Relaxed structures from a DFT study of one Al atom on free-standing monolayer 1H-MoS2 with two S vacancies, one in each face and as close as they can be, at 4% biaxial tension

They can include metastable forms and reference structures, such as a clean host or a free molecule. Learned potentials proposed many of the starting structures, and made any amorphous part.

A slab (AlMo27S52, net moment 1 μB), relaxed in r2SCAN+rVV10:
80
Lattice="14.8468 8.5718 0 -14.8468 8.5718 0 0 0 17" pbc="T T F"
S -1.648 2.821 6.988
S 1.649 2.906 6.964
S 4.956 2.865 6.964
S -6.615 5.707 6.968
S -3.309 5.702 6.971
S -0.013 5.683 6.993
S 3.294 5.745 6.959
S 6.585 5.719 6.96
S 9.881 5.708 6.979
S -1.659 8.55 6.969
S 11.502 8.534 6.957
S -11.509 8.551 6.964
S -8.227 8.557 6.959
S -4.953 8.552 6.964
S 1.633 8.566 6.968
S 4.927 8.583 6.964
S 8.208 8.567 6.961
S -6.604 11.42 6.96
S -3.326 11.401 6.961
S -0.016 11.417 6.974
S 3.281 11.432 6.971
S 6.572 11.436 6.969
S 9.877 11.425 6.974
S -1.708 14.27 6.957
S 1.617 14.311 6.987
S 4.913 14.295 6.993
Mo 1.851 1.071 8.485
Mo -3.314 3.806 8.49
Mo 0.002 3.775 8.516
Mo 6.6 3.814 8.477
Mo 3.311 3.854 8.477
Mo -11.579 6.691 8.516
Mo -8.254 6.665 8.49
Mo -4.96 6.652 8.488
Mo -1.665 6.652 8.494
Mo 1.643 6.668 8.49
Mo 4.938 6.68 8.482
Mo 8.221 6.666 8.484
Mo 11.53 6.66 8.503
Mo -9.856 9.517 8.477
Mo -6.595 9.513 8.482
Mo -3.311 9.503 8.484
Mo -0.016 9.51 8.487
Mo 3.279 9.527 8.488
Mo 6.572 9.529 8.484
Mo 9.848 9.509 8.482
Mo 13.033 9.518 8.495
Mo -4.966 12.363 8.484
Mo -1.69 12.351 8.482
Mo 1.636 12.375 8.49
Mo 4.926 12.38 8.494
Mo 8.225 12.379 8.487
Mo -0.09 15.105 8.495
Al 0.116 0.07 9.913
S -1.683 2.82 10.028
S 1.706 2.901 10.043
S 4.963 2.868 9.988
S -6.612 5.706 10.008
S -3.315 5.704 10.012
S -0.009 5.701 10.009
S 3.301 5.739 10.008
S 6.583 5.715 10.001
S 9.869 5.701 10.002
S -11.484 8.603 10.043
S -8.229 8.565 10.008
S -4.955 8.556 10.004
S -1.662 8.558 10.008
S 1.633 8.569 10.008
S 4.93 8.579 10.004
S 8.208 8.568 10.005
S 11.48 8.567 10.035
S -6.609 11.42 10.001
S -3.326 11.4 10.005
S -0.021 11.414 9.997
S 3.28 11.425 10.012
S 6.578 11.43 10.008
S 9.872 11.423 9.997
S -1.69 14.235 10.034
S 1.598 14.281 10.028
S 4.93 14.289 10.009

A slab (AlMo27S52, net moment 1 μB), relaxed in r2SCAN+rVV10:
80
Lattice="14.8468 8.5718 0 -14.8468 8.5718 0 0 0 17" pbc="T T F"
S -1.614 2.823 6.359
S 1.596 2.789 6.37
S -4.932 2.868 6.368
S 4.924 2.862 6.37
S -9.928 5.736 6.369
S -6.613 5.729 6.368
S -3.305 5.718 6.367
S -0.001 5.708 6.374
S 3.298 5.703 6.371
S 6.609 5.725 6.37
S 9.929 5.738 6.37
S -11.69 8.587 6.37
S -8.296 8.59 6.369
S -4.965 8.587 6.367
S -1.655 8.576 6.366
S 1.655 8.571 6.367
S 4.964 8.578 6.368
S 8.293 8.589 6.37
S 11.683 8.594 6.378
S -6.604 11.443 6.368
S -3.292 11.449 6.364
S 0.002 11.433 6.36
S 3.296 11.439 6.362
S 6.601 11.44 6.367
S -1.598 14.346 6.364
S 1.612 14.332 6.353
Mo 1.452 0.925 7.877
Mo -1.468 0.983 7.869
Mo -6.596 3.821 7.885
Mo -3.295 3.816 7.886
Mo -0.005 3.79 7.893
Mo 3.285 3.797 7.891
Mo 6.591 3.817 7.887
Mo -8.275 6.683 7.882
Mo -4.959 6.68 7.884
Mo -1.655 6.668 7.885
Mo 1.652 6.664 7.886
Mo 4.954 6.67 7.885
Mo 8.275 6.681 7.883
Mo -9.963 9.54 7.884
Mo -6.624 9.537 7.883
Mo -3.305 9.539 7.881
Mo 0.001 9.528 7.88
Mo 3.306 9.532 7.882
Mo 6.621 9.534 7.883
Mo 9.958 9.546 7.883
Mo -4.94 12.4 7.882
Mo -1.63 12.4 7.876
Mo 1.641 12.394 7.876
Mo 4.939 12.396 7.882
Mo -3.245 15.265 7.884
Mo 0.033 15.315 7.855
Mo 3.245 15.265 7.883
S -1.615 2.812 9.421
S 1.594 2.781 9.42
S -4.94 2.864 9.399
S 4.933 2.857 9.402
S -9.93 5.736 9.395
S -6.614 5.731 9.399
S -3.307 5.723 9.401
S -0.002 5.714 9.404
S 3.3 5.71 9.402
S 6.611 5.727 9.4
S 9.931 5.737 9.396
S -11.696 8.593 9.387
S -8.296 8.589 9.396
S -4.965 8.589 9.398
S -1.655 8.58 9.398
S 1.654 8.576 9.398
S 4.964 8.581 9.398
S 8.295 8.589 9.396
S 11.695 8.604 9.378
S -6.601 11.443 9.399
S 0.002 11.437 9.393
S 3.292 11.443 9.397
S 6.598 11.441 9.398
S -3.287 11.451 9.396
S 1.595 14.338 9.39
S -1.577 14.351 9.378
Al -0.039 1.047 10.647

A slab (AlMo27S52, net moment 1 μB), relaxed in r2SCAN+rVV10:
80
Lattice="14.8468 8.5718 0 -14.8468 8.5718 0 0 0 17" pbc="T T F"
S -4.965 2.869 6.967
S -1.648 2.922 6.958
S 1.635 2.863 6.973
S 4.952 2.86 6.984
S -9.905 5.719 6.987
S -6.61 5.726 6.965
S 0 5.709 6.986
S 3.305 5.719 6.97
S 6.612 5.714 6.975
S 9.931 5.734 7.002
S -3.314 5.752 6.958
S -11.558 8.56 6.976
S -8.245 8.576 6.971
S -4.959 8.584 6.965
S -1.655 8.572 6.963
S 1.654 8.558 6.964
S 4.957 8.56 6.965
S 8.238 8.565 6.967
S 11.545 8.573 6.984
S -6.594 11.441 6.975
S -3.314 11.421 6.966
S 0.002 11.409 6.966
S 3.325 11.398 6.957
S 6.597 11.426 6.963
S -1.657 14.277 6.981
S 1.706 14.253 6.958
Mo 1.751 1.021 8.508
Mo -1.794 1.101 8.489
Mo -6.611 3.819 8.48
Mo -0.015 3.805 8.509
Mo 3.3 3.829 8.496
Mo 6.607 3.815 8.495
Mo -3.321 3.859 8.475
Mo -8.247 6.673 8.492
Mo -4.961 6.683 8.483
Mo -1.66 6.679 8.485
Mo 1.656 6.668 8.491
Mo 4.957 6.664 8.49
Mo 8.253 6.674 8.498
Mo 11.587 6.689 8.526
Mo -9.885 9.517 8.496
Mo -6.6 9.533 8.49
Mo -3.305 9.524 8.486
Mo 0.002 9.509 8.48
Mo 3.309 9.507 8.483
Mo 6.598 9.521 8.486
Mo 9.87 9.527 8.484
Mo 1.682 12.337 8.475
Mo -4.942 12.382 8.498
Mo -1.665 12.352 8.483
Mo 4.954 12.368 8.486
Mo 0.048 15.027 8.488
Mo 3.283 15.229 8.509
Al -0.145 17.047 9.894
S -4.966 2.876 9.991
S -1.708 2.918 10.041
S 1.66 2.871 10.033
S 4.955 2.862 10.004
S -6.603 5.72 10.005
S -3.316 5.746 10.004
S -0.005 5.725 10.005
S 3.308 5.726 10.012
S 6.606 5.716 10.014
S 9.914 5.724 10.014
S -11.539 8.578 10.031
S -8.238 8.575 10.013
S -4.955 8.579 10.006
S -1.651 8.574 10.004
S 1.652 8.567 10.004
S 4.954 8.565 10.006
S 8.237 8.576 10.013
S 11.522 8.624 10.041
S -6.595 11.435 10.014
S -3.304 11.415 10.013
S 0.006 11.403 9.991
S 3.318 11.399 10.005
S 6.6 11.428 10.004
S -1.623 14.231 10.043
S 1.672 14.203 10.041
S 4.953 14.278 10.006

A slab (AlMo27S52, net moment 1 μB), relaxed in r2SCAN+rVV10:
80
Lattice="14.8468 8.5718 0 -14.8468 8.5718 0 0 0 17" pbc="T T F"
S 1.762 2.882 6.95
S -3.224 5.877 6.919
S 7.985 8.413 6.911
S 11.226 8.423 6.94
S -11.436 8.538 6.937
S -1.584 2.904 6.978
S 6.518 5.623 6.97
S -9.847 5.699 6.993
S -6.525 5.652 6.987
S 0.051 5.726 6.992
S 3.3 5.725 6.974
S -8.167 8.514 6.973
S -4.905 8.581 6.982
S -1.6 8.638 6.975
S 1.644 8.601 6.975
S 4.87 8.56 6.977
S 10.066 11.317 7.042
S -9.862 11.372 6.986
S -6.591 11.38 6.975
S -3.274 11.441 6.981
S 3.324 11.446 6.981
S 6.638 11.413 6.988
S 0.028 11.487 6.986
S -5.032 14.206 6.989
S -1.653 14.347 6.989
S 1.701 14.328 6.957
Al -0.565 0.767 8.499
Mo 0.148 3.8 8.5
Mo 3.355 3.823 8.5
Mo -3.157 4.118 8.5
Mo -8.17 6.626 8.5
Mo 4.913 6.644 8.5
Mo 8.11 6.568 8.5
Mo -11.504 6.68 8.5
Mo -4.887 6.681 8.5
Mo -1.598 6.747 8.5
Mo 1.67 6.697 8.5
Mo 9.511 9.237 8.5
Mo -9.803 9.456 8.5
Mo -6.559 9.494 8.5
Mo -3.259 9.549 8.5
Mo 3.271 9.541 8.5
Mo 6.504 9.482 8.5
Mo -12.893 9.601 8.5
Mo 0.027 9.579 8.5
Mo 11.855 10.151 8.499
Mo -8.249 12.317 8.5
Mo -4.963 12.329 8.5
Mo 8.316 12.325 8.5
Mo -1.633 12.417 8.5
Mo 1.693 12.419 8.5
Mo 4.988 12.367 8.5
Mo -3.397 15.154 8.5
Mo 0.097 15.178 8.5
S -1.585 2.904 10.022
S 6.518 5.623 10.03
S -9.846 5.699 10.007
S -6.525 5.652 10.013
S 0.051 5.726 10.009
S 3.3 5.725 10.026
S -8.167 8.513 10.028
S -4.906 8.581 10.019
S -1.6 8.638 10.025
S 1.644 8.601 10.026
S 4.87 8.56 10.024
S 10.066 11.317 9.957
S -9.862 11.371 10.014
S -6.591 11.38 10.026
S -3.274 11.441 10.02
S 3.324 11.446 10.019
S 6.639 11.413 10.012
S 0.028 11.487 10.014
S -5.032 14.206 10.012
S -1.653 14.347 10.012
S 1.701 14.328 10.044
S 1.761 2.882 10.051
S -3.224 5.877 10.08
S 7.985 8.413 10.089
S 11.226 8.424 10.059
S -11.436 8.538 10.063

A slab (Mo27S52), relaxed in r2SCAN+rVV10:
79
Lattice="14.8468 8.5718 0 -14.8468 8.5718 0 0 0 17" pbc="T T F"
S -1.623 2.741 6.984
S 1.594 2.741 6.984
S 4.925 2.847 6.984
S -6.622 5.713 6.985
S -3.306 5.682 6.984
S -0.014 5.664 6.989
S 3.277 5.681 6.985
S 6.594 5.713 6.986
S 9.923 5.732 6.99
S -11.679 8.587 6.984
S -8.291 8.574 6.985
S -4.963 8.567 6.986
S -1.663 8.557 6.985
S 1.634 8.557 6.985
S 4.935 8.566 6.986
S 8.262 8.573 6.985
S 11.651 8.587 6.984
S -6.605 11.43 6.986
S -3.294 11.445 6.985
S -0.014 11.435 6.983
S 3.265 11.444 6.984
S 6.577 11.43 6.985
S 9.893 11.418 6.983
S 4.896 14.304 6.989
S -1.588 14.373 6.984
S 1.56 14.372 6.983
Mo 1.502 0.87 8.5
Mo -0.014 3.727 8.5
Mo -3.299 3.765 8.5
Mo 3.271 3.764 8.5
Mo 6.585 3.805 8.501
Mo -1.661 6.638 8.499
Mo 1.633 6.638 8.5
Mo -8.284 6.671 8.5
Mo -4.96 6.653 8.5
Mo 4.932 6.653 8.5
Mo 8.256 6.671 8.501
Mo 11.601 6.701 8.5
Mo 13.317 9.442 8.5
Mo -9.954 9.527 8.5
Mo -6.622 9.521 8.5
Mo -3.307 9.526 8.5
Mo -0.014 9.519 8.499
Mo 3.279 9.526 8.5
Mo 6.594 9.521 8.5
Mo 9.926 9.527 8.5
Mo -4.944 12.391 8.5
Mo -1.636 12.409 8.5
Mo 1.608 12.409 8.499
Mo 4.916 12.39 8.499
Mo 8.234 12.376 8.5
Mo 3.218 15.272 8.5
Mo -0.014 15.388 8.5
S -1.623 2.742 10.016
S 1.594 2.741 10.017
S 4.925 2.847 10.018
S -6.622 5.713 10.014
S -3.306 5.682 10.015
S -0.014 5.665 10.01
S 3.277 5.682 10.015
S 6.594 5.713 10.015
S 9.923 5.732 10.011
S -11.679 8.586 10.017
S -8.291 8.574 10.015
S -4.963 8.567 10.014
S -1.662 8.557 10.014
S 1.634 8.557 10.014
S 4.935 8.567 10.014
S 8.262 8.574 10.015
S 11.65 8.587 10.016
S -6.605 11.43 10.015
S -3.293 11.445 10.015
S -0.014 11.435 10.017
S 3.265 11.444 10.015
S 6.577 11.43 10.014
S 9.893 11.419 10.017
S 4.896 14.303 10.01
S -1.587 14.373 10.016
S 1.56 14.372 10.016
